Relaxed structures: Fr2RbNbTe4

One point defect at a time was put into Fr2RbNbTe4: Nb-on-Te antisite; Rb-on-Fr antisite. The perfect cell has 32 atoms. Its lattice was held, and the atoms relaxed.

Fr2RbNbTe4 (I-42m), relaxed in PBEsol:
{"group": "I-42m", "cell": {"a": 9.209, "c": 8.677}, "sites": [["Fr", "4c", 0, 0.5, 0], ["Nb", "2b", 0, 0, 0.5], ["Rb", "2a", 0, 0, 0], ["Te", "8i", 0.1641, 0.1641, 0.3261]]}

Fr2RbNbTe4 (I-42m), relaxed in r2SCAN:
{"group": "I-42m", "cell": {"a": 9.415, "c": 8.858}, "sites": [["Fr", "4c", 0, 0.5, 0], ["Nb", "2b", 0, 0, 0.5], ["Rb", "2a", 0, 0, 0], ["Te", "8i", 0.1611, 0.1611, 0.3278]]}

A neutral Rb-on-Fr antisite in Fr2RbNbTe4 (I-42m), 32-atom cell, relaxed in HSE06:
{"group": "F222", "cell": {"a": 17.826, "b": 18.888, "c": 18.888}, "sites": [["Fr", "4a", 0, 0, 0], ["Fr", "4b", 0, 0, 0.5], ["Fr", "4c", 0.25, 0.25, 0.25], ["Fr", "8e", 0.2483, 0, 0.5], ["Fr", "8j", 0.0005, 0.25, 0.75], ["Nb", "8g", 0, 0, 0.2505], ["Nb", "8h", 0.25, 0.25, 0.5081], ["Rb", "4d", 0.25, 0.25, 0.75], ["Rb", "8f", 0, 0.2416, 0.5], ["Rb", "8i", 0.25, 0.0068, 0.75], ["Te", "16k", 0.0835, 0.0802, 0.8299], ["Te", "16k", 0.0865, 0.0794, 0.3299], ["Te", "16k", 0.1647, 0.1723, 0.0734], ["Te", "16k", 0.1662, 0.1692, 0.5888]]}

A neutral Rb-on-Fr antisite in Fr2RbNbTe4 (I-42m), 32-atom cell, relaxed in PBEsol:
{"group": "F222", "cell": {"a": 17.354, "b": 18.417, "c": 18.417}, "sites": [["Fr", "4a", 0, 0, 0], ["Fr", "4b", 0, 0, 0.5], ["Fr", "4c", 0.25, 0.25, 0.25], ["Fr", "8e", 0.2463, 0, 0.5], ["Fr", "8j", 0.0015, 0.25, 0.75], ["Nb", "8g", 0, 0, 0.2504], ["Nb", "8h", 0.25, 0.25, 0.5084], ["Rb", "4d", 0.25, 0.25, 0.75], ["Rb", "8f", 0, 0.2431, 0.5], ["Rb", "8i", 0.25, 0.0052, 0.75], ["Te", "16k", 0.0857, 0.0821, 0.8323], ["Te", "16k", 0.0881, 0.0819, 0.332], ["Te", "16k", 0.1636, 0.1674, 0.5911], ["Te", "16k", 0.1637, 0.1696, 0.0756]]}

A neutral Rb-on-Fr antisite in Fr2RbNbTe4 (I-42m), 32-atom cell, relaxed in r2SCAN:
{"group": "F222", "cell": {"a": 17.716, "b": 18.829, "c": 18.829}, "sites": [["Fr", "4a", 0, 0, 0], ["Fr", "4b", 0, 0, 0.5], ["Fr", "4c", 0.25, 0.25, 0.25], ["Fr", "8e", 0.2474, 0, 0.5], ["Fr", "8j", 0.0008, 0.25, 0.75], ["Nb", "8g", 0, 0, 0.2505], ["Nb", "8h", 0.25, 0.25, 0.5085], ["Rb", "4d", 0.25, 0.25, 0.75], ["Rb", "8f", 0, 0.2414, 0.5], ["Rb", "8i", 0.25, 0.0066, 0.75], ["Te", "16k", 0.0845, 0.0809, 0.8307], ["Te", "16k", 0.0876, 0.0801, 0.3306], ["Te", "16k", 0.1639, 0.1715, 0.0738], ["Te", "16k", 0.1651, 0.1687, 0.59]]}
